Relaxed point defects in Ga3AlP4 (I-42m)

Each is one defect in a periodic cell, named by the atoms that it adds and removes. Nearby atoms may have rearranged, and its site needn't be the most stable one. Unless it was free, the lattice is the bulk crystal's, which may come from another functional.

One interstitial Mg atom (Al16Ga48MgP64, charge +2), relaxed in r2SCAN:
129
Lattice="0 -10.9183 -10.918 -10.9183 0 -10.918 10.9183 0 -10.918" pbc="T T T"
P 1.374 -9.546 -28.661
Ga 2.73 -8.191 -27.279
Al 0.058 -10.861 -27.237
P 4.097 -9.558 -25.931
P -1.372 -9.548 -25.925
P 1.362 -6.823 -25.931
Ga 2.726 -10.908 -24.568
Ga -5.456 -8.189 -24.566
Ga 0.012 -8.193 -24.568
Ga 5.447 -8.187 -24.568
Ga 2.732 -5.473 -24.567
Ga -2.722 -10.908 -24.543
P -4.101 -9.555 -23.196
P 1.361 -9.558 -23.198
P 6.828 -9.546 -23.211
P -1.369 -6.834 -23.211
P 4.098 -6.822 -23.197
P 1.374 -4.091 -23.211
Ga 5.394 -10.855 -21.904
Al 2.73 -8.19 -21.851
Ga 0.065 -5.526 -21.904
Al -8.189 -8.19 -21.835
Al -2.72 -8.21 -21.844
P -6.823 -9.555 -20.473
P -1.363 -9.56 -20.471
P 4.087 -9.547 -20.467
P 9.572 -9.525 -20.491
P -4.114 -6.855 -20.492
P 1.373 -6.833 -20.467
P 6.822 -6.821 -20.47
P -1.336 -4.125 -20.516
P 4.1 -4.098 -20.47
P 1.396 -1.347 -20.491
Ga -8.17 -10.91 -19.096
Ga 2.711 -10.913 -19.115
Ga 8.189 -10.783 -19.109
Ga -10.91 -8.172 -19.095
Ga -5.469 -8.208 -19.095
Ga 0.006 -8.207 -19.115
Ga 5.452 -8.172 -19.114
Ga -2.731 -5.597 -19.109
Ga -8.207 -5.469 -19.096
Ga 2.747 -5.467 -19.115
Mg -2.73 -2.731 -19.083
Ga 0.137 -2.73 -19.111
P -4.093 -9.559 -17.743
P 1.363 -9.555 -17.741
P 6.807 -9.528 -17.724
P -1.348 -6.851 -17.725
P -6.833 -6.834 -17.743
P 4.095 -6.824 -17.74
P 9.551 -6.822 -17.743
P -4.131 -4.131 -17.698
P 1.39 -4.112 -17.725
P 6.826 -4.094 -17.744
P 4.098 -1.369 -17.743
P -1.33 -1.332 -17.699
Al 5.449 -10.91 -16.371
Ga -2.739 -8.208 -16.37
Ga 2.729 -8.19 -16.381
Ga 8.197 -8.171 -16.369
Al 0.01 -5.471 -16.371
Al 5.464 -5.456 -16.384
Ga 2.748 -2.723 -16.369
Al -5.518 -5.519 -16.318
Ga -2.73 -2.731 -16.219
P -1.364 -9.556 -15.016
P 4.089 -9.551 -15.009
P -4.088 -6.833 -15.007
P 1.369 -6.831 -15.008
P 6.823 -6.823 -15.015
P -6.832 -4.089 -15.007
P -1.342 -4.118 -14.98
P 4.097 -4.098 -15.015
P 9.553 -4.095 -15.021
P 1.372 -1.373 -15.008
P 6.824 -1.367 -15.021
P -4.117 -1.343 -14.98
Ga -2.739 -10.913 -13.668
Ga 8.198 -5.466 -13.667
Ga 5.453 -2.721 -13.667
Ga -0.004 -8.192 -13.647
Ga -2.739 -5.471 -13.626
Ga 2.731 -5.457 -13.647
Ga -5.47 -2.74 -13.627
Ga 0.011 -2.722 -13.626
Ga -8.191 -0.006 -13.647
P 1.364 -9.556 -12.282
P -1.359 -6.824 -12.279
P 4.094 -6.825 -12.283
P -4.094 -4.095 -12.278
P 1.364 -4.102 -12.279
P 6.806 -4.114 -12.313
P -6.823 -1.361 -12.279
P -1.365 -1.367 -12.278
P 4.084 -1.37 -12.293
P 9.571 -1.348 -12.314
Al 8.189 -2.731 -11.053
Ga 0.004 -10.916 -10.925
Al -2.738 -8.17 -10.927
Ga -5.457 -5.459 -10.917
Ga -0.003 -5.457 -10.91
Ga 5.454 -5.464 -10.925
Al -8.168 -2.741 -10.926
Al -2.729 -2.732 -10.913
Al 2.71 -2.722 -10.926
Ga -5.456 -0.005 -10.91
Ga -0.002 -0.003 -10.917
P 1.364 -6.825 -9.554
P -1.365 -4.095 -9.552
P 4.064 -4.115 -9.573
P -4.093 -1.368 -9.553
P 1.359 -1.364 -9.553
P 6.795 -1.338 -9.598
Ga -2.73 -5.454 -8.189
Ga -5.453 -2.731 -8.189
Ga -0.006 -2.731 -8.189
Ga 5.322 -2.731 -8.191
Ga -2.73 -0.007 -8.189
P 1.36 -4.094 -6.825
P -1.367 -1.367 -6.826
P 4.067 -1.349 -6.806
Al -0.001 -5.461 -5.463
Ga -2.73 -2.731 -5.466
Ga 2.711 -2.74 -5.451
Al -5.459 -0.002 -5.463
Al -0.005 -0.006 -5.465
P 1.362 -1.365 -4.097
Ga 0.005 -2.74 -2.749

One interstitial Ni atom (Al6Ga18NiP24, charge +2, atomic moments summing to 1.6 μB), loosely relaxed in r2SCAN:
49
Lattice="2.7296 -8.1887 -5.459 2.7296 8.1887 -5.459 8.1887 -2.7296 5.459" pbc="T T T"
Ga 5.467 -2.708 -8.176
Ga 8.161 -0.004 -8.18
Ga 5.461 2.722 -8.172
P 6.81 -4.109 -6.807
P 4.074 -1.375 -6.799
P 9.545 -1.358 -6.828
P 6.812 1.355 -6.811
P 4.092 4.09 -6.813
Ga 8.185 -2.73 -5.474
Al 5.46 -0.01 -5.458
Al 10.912 -0.012 -5.451
Ga 2.789 2.706 -5.457
Ga 8.182 2.707 -5.468
Al 5.444 -5.457 -5.43
Ga 2.728 -2.741 -5.433
Ga 13.633 -2.724 -5.438
Al 5.442 5.453 -5.445
P 6.804 -6.817 -4.06
P 4.082 -4.098 -4.073
P 9.517 -4.098 -4.087
P 6.812 -1.389 -4.095
P 12.272 -1.358 -4.073
P 4.083 1.321 -4.069
P 9.556 1.368 -4.095
P 6.819 4.064 -4.103
P 4.08 6.823 -4.093
Ga 10.944 -2.787 -2.774
Ga 8.182 -0.008 -2.802
Ga 5.402 2.75 -2.767
Ga 8.181 -5.467 -2.706
Ga 5.453 -2.745 -2.724
Ga 2.708 -0.017 -2.696
Ga 10.915 2.714 -2.718
Ga 8.128 5.403 -2.699
P 6.808 -4.103 -1.355
P 4.091 -1.388 -1.351
P 9.57 4.102 -1.362
P 9.541 -6.811 -1.332
P 9.551 -1.376 -1.342
P 1.367 1.354 -1.328
P 6.821 1.36 -1.344
Al 8.187 -2.803 0.022
Ni 8.143 -0.055 -0.048
Ga 5.367 0.003 0.023
Al 8.173 2.779 -0.004
P 9.558 -4.115 1.397
P 6.829 -1.359 1.393
P 9.532 1.34 1.369
Ga 8.172 -0.01 2.825

One interstitial Ni atom (Al6Ga18NiP24, charge +4, atomic moments summing to 2.8 μB), relaxed in r2SCAN:
49
Lattice="2.7296 -8.1887 -5.459 2.7296 8.1887 -5.459 8.1887 -2.7296 5.459" pbc="T T T"
Ga 5.488 -2.666 -8.153
Ga 8.173 0.003 -8.195
P 6.815 -4.095 -6.816
P 4.079 -1.363 -6.8
P 9.549 -1.347 -6.829
P 6.829 1.369 -6.826
P 4.103 4.107 -6.838
Al 5.457 -5.456 -5.453
Ga 8.185 -2.714 -5.485
Al 5.468 0.01 -5.473
Ga 2.807 2.742 -5.454
Ga 2.743 -2.742 -5.45
Al 5.451 5.46 -5.45
P 6.828 -6.823 -4.078
P 4.095 -4.102 -4.082
P 9.519 -4.08 -4.095
P 6.819 -1.38 -4.1
P 12.28 -1.355 -4.083
P 4.104 1.351 -4.074
P 9.565 1.392 -4.107
P 6.845 4.094 -4.112
P 4.085 6.833 -4.109
Ga 10.947 -2.776 -2.783
Ga 8.191 0.017 -2.834
Ga 5.424 2.79 -2.773
Ga 2.733 -5.462 -2.735
Ga 8.192 -5.462 -2.732
Ga 5.462 -2.745 -2.744
Ga 2.74 -0.009 -2.717
Ga 8.141 5.427 -2.688
P 6.822 -4.11 -1.377
P 4.107 -1.387 -1.369
P 9.556 -1.355 -1.362
P 6.844 1.367 -1.361
P 9.581 4.116 -1.378
P 9.55 -6.806 -1.341
P 1.382 1.348 -1.349
Ga 10.906 -10.9 0.006
Al 8.183 -8.187 -0.003
Ga 5.455 -5.462 -0.024
Al 8.2 -2.819 0.004
Ga 5.385 -0.004 -0.001
Ni 8.17 -0.038 -0.022
Al 8.183 2.819 -0.013
P 9.525 1.362 1.346
P 9.588 -4.11 1.386
P 6.856 -1.37 1.367
Ga 8.192 -5.453 2.719
Ga 8.191 0.006 2.832

One interstitial Ni atom (Al6Ga18NiP24, charge +3, atomic moments summing to 2.2 μB), loosely relaxed in r2SCAN:
49
Lattice="2.7296 -8.1887 -5.459 2.7296 8.1887 -5.459 8.1887 -2.7296 5.459" pbc="T T T"
Ga 5.551 -2.732 -8.205
Ga 8.171 -0.003 -8.201
Ga 5.45 2.731 -8.185
P 4.031 -1.411 -6.875
P 9.565 -1.371 -6.85
P 6.835 -4.129 -6.816
P 6.806 1.349 -6.84
P 4.077 4.1 -6.829
Al 5.444 -5.467 -5.458
Ga 8.148 -2.687 -5.518
Al 5.464 0.004 -5.47
Ga 2.77 2.673 -5.522
Ga 8.159 2.719 -5.474
Al 5.459 5.445 -5.471
Ga 2.726 -2.721 -5.364
Al 10.878 -0.025 -5.44
P 6.814 -6.854 -4.117
P 4.091 -4.113 -4.083
P 9.56 -4.091 -4.089
P 6.804 -1.385 -4.099
P 12.304 -1.35 -4.117
P 4.073 1.339 -4.097
P 9.538 1.375 -4.114
P 6.811 4.075 -4.107
P 4.102 6.831 -4.12
Ni 10.853 -5.566 -2.796
Ga 10.9 -2.625 -2.755
Ga 8.173 0.008 -2.766
Ga 5.459 2.714 -2.76
Ga 8.169 5.431 -2.754
Ga 8.075 -5.458 -2.745
Ga 5.435 -2.727 -2.736
Ga 2.725 -0.023 -2.736
Ga 10.9 2.713 -2.744
P 9.556 -6.818 -1.381
P 6.791 -4.091 -1.361
P 4.081 -1.376 -1.368
P 9.51 -1.351 -1.365
P 1.373 1.342 -1.358
P 6.803 1.342 -1.381
P 9.558 4.098 -1.38
Al 8.184 2.718 -0.086
Al 8.173 -2.747 -0.009
Ga 5.442 -0.017 -0.029
Ga 10.908 5.447 -0.017
P 6.791 -1.387 1.339
P 9.525 -4.09 1.378
P 9.563 1.355 1.372
Ga 8.179 -0.12 2.71

One interstitial Ni atom (Al16Ga48NiP64), loosely relaxed in r2SCAN:
129
Lattice="0 -10.9183 -10.918 -10.9183 0 -10.918 10.9183 0 -10.918" pbc="T T T"
P 1.365 -9.551 -28.654
Al -5.449 -10.913 -27.296
Al 0.001 -10.914 -27.29
Ga 2.727 -8.189 -27.288
P -1.366 -9.552 -25.928
P 4.094 -9.554 -25.928
P 1.361 -6.822 -25.927
Ga -2.73 -10.914 -24.558
Ga -0.002 -8.188 -24.563
Ga 5.459 -8.19 -24.561
Ga 2.726 -5.457 -24.56
P -4.103 -9.559 -23.2
P 1.362 -9.555 -23.197
P 6.82 -9.559 -23.195
P -1.382 -6.829 -23.205
P 4.092 -6.823 -23.198
P 1.356 -4.096 -23.196
Ga -10.911 -10.911 -21.832
Al -2.738 -8.201 -21.841
Al 2.728 -8.188 -21.837
Al 8.186 -8.19 -21.835
Ga -0.014 -5.477 -21.846
Ga 5.457 -5.459 -21.833
Ga -5.453 -5.45 -21.829
Al 2.726 -2.731 -21.836
P -6.83 -9.558 -20.477
P -1.367 -9.551 -20.47
P 4.092 -9.556 -20.471
P 9.564 -9.541 -20.472
P -4.108 -6.849 -20.478
P 1.36 -6.824 -20.472
P 6.824 -6.823 -20.471
P -1.342 -4.072 -20.474
P 4.093 -4.094 -20.471
P 1.375 -1.354 -20.472
Ni -3.214 -3.2 -19.502
Ga -8.187 -10.913 -19.103
Ga 2.726 -10.916 -19.103
Ga 8.197 -10.893 -19.106
Ga -10.915 -8.184 -19.103
Ga -5.47 -8.202 -19.11
Ga 0 -8.189 -19.103
Ga 5.46 -8.191 -19.107
Ga -2.743 -5.528 -19.103
Ga 2.725 -5.456 -19.108
Ga 0.023 -2.72 -19.105
P -6.834 -6.831 -17.75
P -4.096 -9.551 -17.741
P 1.363 -9.552 -17.738
P 6.83 -9.542 -17.735
P -1.359 -6.824 -17.733
P 4.09 -6.826 -17.75
P 9.556 -6.82 -17.739
P -4.102 -4.101 -17.677
P 1.373 -4.087 -17.735
P 6.823 -4.093 -17.741
P -1.364 -1.362 -17.736
P 4.096 -1.362 -17.739
Al -5.458 -10.917 -16.376
Ga -2.733 -8.188 -16.374
Ga 2.73 -8.187 -16.378
Ga 8.192 -8.182 -16.372
Al -5.479 -5.478 -16.381
Al 5.455 -5.461 -16.386
Al 0.004 -5.448 -16.377
Ga -8.19 -2.73 -16.373
Ga 2.734 -2.725 -16.371
Ga -2.726 -2.724 -16.346
P -1.366 -9.551 -15.014
P 4.095 -9.553 -15.017
P -4.1 -6.824 -15.013
P 1.365 -6.821 -15.016
P 6.819 -6.823 -15.018
P -6.825 -4.098 -15.014
P -1.356 -4.093 -15.003
P 4.094 -4.098 -15.018
P 9.552 -4.093 -15.013
P -4.094 -1.355 -15.003
P 1.364 -1.363 -15.01
P 6.823 -1.365 -15.012
Ga 8.181 -5.459 -13.656
Ga 5.457 -2.736 -13.656
Ga -2.73 -10.916 -13.648
Ga 2.731 -10.917 -13.649
Ga 0 -8.185 -13.65
Ga 5.458 -8.187 -13.649
Ga -2.734 -5.457 -13.648
Ga 2.73 -5.459 -13.647
Ga -5.459 -2.731 -13.649
Ga 0.002 -2.728 -13.642
Ga 2.727 0.001 -13.645
P 1.366 -9.55 -12.287
P -1.372 -6.826 -12.285
P 4.1 -6.818 -12.281
P -4.097 -4.095 -12.28
P 1.357 -4.101 -12.283
P 6.821 -4.096 -12.296
P -6.828 -1.371 -12.285
P -1.363 -1.362 -12.278
P 4.087 -1.378 -12.287
P 9.567 -1.349 -12.289
Al 8.193 -2.723 -10.965
Al 2.732 -8.186 -10.924
Ga -0.008 -5.463 -10.919
Al -2.731 -2.729 -10.919
Al 2.715 -2.736 -10.925
Ga -5.466 -0.006 -10.919
Ga -0.001 0.001 -10.911
Ga 5.438 -0.01 -10.929
P 1.358 -6.829 -9.56
P -1.366 -4.094 -9.555
P 4.065 -4.106 -9.561
P -4.096 -1.365 -9.555
P 1.366 -1.366 -9.552
P 6.844 -1.337 -9.557
Ga -2.73 -5.458 -8.188
Ga 2.713 -5.468 -8.193
Ga -5.461 -2.728 -8.188
Ga -0.002 -2.729 -8.188
Ga 5.385 -2.74 -8.187
Ga -2.732 0 -8.188
P 1.366 -4.092 -6.824
P -1.367 -1.365 -6.823
P 4.091 -1.357 -6.816
Al 0 -5.455 -5.458
Ga -2.731 -2.729 -5.458
Al -0.002 0 -5.46
P 1.365 -1.363 -4.096
Ga 0 -2.727 -2.73

One interstitial Ni atom (Al16Ga48NiP64, charge +1, atomic moments summing to 0.8 μB), loosely relaxed in r2SCAN:
129
Lattice="0 -10.9183 -10.918 -10.9183 0 -10.918 10.9183 0 -10.918" pbc="T T T"
P 1.369 -9.551 -28.656
Al -5.441 -10.911 -27.289
Al 0.009 -10.909 -27.284
Ga -2.721 -8.183 -27.288
Ga 2.727 -8.193 -27.286
P 4.101 -9.552 -25.928
P -1.36 -9.549 -25.926
P 1.368 -6.822 -25.928
Ga -2.722 -10.913 -24.557
Ga 2.726 -10.911 -24.568
Ga 0.005 -8.188 -24.565
Ga 5.456 -8.189 -24.562
Ga 2.726 -5.463 -24.557
P -4.101 -9.562 -23.201
P 1.367 -9.551 -23.197
P 6.819 -9.568 -23.189
P -1.377 -6.829 -23.205
P 4.099 -6.821 -23.198
P 1.354 -4.096 -23.191
Ga 5.397 -10.909 -21.857
Ga 0.001 -5.492 -21.856
Ga -10.906 -10.911 -21.823
Ga 0.001 -10.917 -21.834
Al -2.73 -8.21 -21.843
Al 2.727 -8.182 -21.84
Al 8.185 -8.19 -21.834
Ga -5.453 -5.459 -21.838
Ga 5.462 -5.459 -21.83
Al 2.734 -2.735 -21.834
P -6.83 -9.56 -20.476
P -1.363 -9.557 -20.47
P 4.085 -9.548 -20.466
P 9.57 -9.536 -20.473
P -4.109 -6.854 -20.484
P 1.363 -6.821 -20.468
P 6.826 -6.826 -20.47
P -1.344 -4.064 -20.451
P 4.097 -4.095 -20.469
P 1.38 -1.358 -20.471
Ni -3.186 -3.178 -19.527
Ga -8.182 -10.915 -19.097
Ga 2.717 -10.914 -19.11
Ga 8.217 -10.872 -19.09
Ga -10.908 -8.18 -19.099
Ga -5.47 -8.212 -19.107
Ga 0.011 -8.204 -19.112
Ga 5.46 -8.183 -19.106
Ga -2.76 -5.581 -19.067
Ga 2.736 -5.458 -19.107
Ga 0.047 -2.71 -19.081
P -6.837 -6.835 -17.757
P -4.092 -9.553 -17.74
P 1.364 -9.559 -17.734
P 6.828 -9.539 -17.737
P -1.337 -6.844 -17.726
P 4.091 -6.829 -17.74
P 9.556 -6.823 -17.74
P -4.07 -4.105 -17.681
P 1.382 -4.096 -17.73
P 6.826 -4.095 -17.741
P -1.357 -1.359 -17.732
P 4.098 -1.365 -17.737
Ga -2.737 -8.196 -16.367
Ga 2.73 -8.192 -16.373
Al -5.508 -5.485 -16.374
Al 0.012 -5.451 -16.366
Al 5.459 -5.46 -16.383
Ga -8.193 -2.736 -16.373
Ga 2.737 -2.724 -16.368
Ga 8.188 -2.733 -16.376
Ga -2.704 -2.715 -16.322
P -1.368 -9.558 -15.011
P 4.098 -9.556 -15.014
P -4.098 -6.817 -15.021
P 1.365 -6.83 -15.008
P 6.821 -6.827 -15.018
P -6.829 -4.095 -15.01
P -1.35 -4.098 -14.992
P 4.09 -4.1 -15.016
P 9.558 -4.095 -15.017
P -4.094 -1.359 -14.996
P 1.369 -1.362 -15.009
P 6.825 -1.366 -15.013
Ga 8.19 -5.466 -13.667
Ga -10.909 -2.736 -13.659
Ga 5.451 -2.733 -13.667
Ga -0.005 -8.192 -13.645
Ga 5.46 -8.189 -13.648
Ga -2.733 -5.46 -13.642
Ga 2.73 -5.463 -13.645
Ga -5.459 -2.733 -13.641
Ga 0.009 -2.723 -13.638
Ga -8.187 -0.002 -13.648
Ga 8.182 -0.002 -13.648
P 1.366 -9.555 -12.285
P -1.371 -6.829 -12.283
P 4.099 -6.823 -12.28
P -4.095 -4.097 -12.28
P 1.358 -4.104 -12.282
P 6.811 -4.109 -12.315
P -6.827 -1.368 -12.283
P -1.36 -1.362 -12.278
P 4.083 -1.379 -12.292
P 9.584 -1.351 -12.297
Al 8.169 -2.712 -11.024
Al 2.73 -8.189 -10.921
Ga -0.01 -5.464 -10.917
Al -2.728 -2.73 -10.919
Al 2.706 -2.732 -10.926
Ga -5.462 -0.008 -10.915
P 1.363 -6.825 -9.56
P -1.368 -4.097 -9.554
P 4.07 -4.109 -9.572
P -4.094 -1.368 -9.554
P 1.361 -1.365 -9.552
P 6.872 -1.32 -9.572
Ga -2.728 -5.46 -8.186
Ga 2.709 -5.466 -8.189
Ga -5.456 -2.729 -8.186
Ga -0.006 -2.731 -8.19
Ga 5.356 -2.741 -8.189
Ga -2.732 -0.004 -8.19
P 1.365 -4.09 -6.825
P -1.371 -1.37 -6.825
P 4.093 -1.349 -6.815
Al 0.003 -5.46 -5.461
Al -5.456 -0.001 -5.459
Al -0.008 -0.006 -5.461
P 1.368 -1.364 -4.101
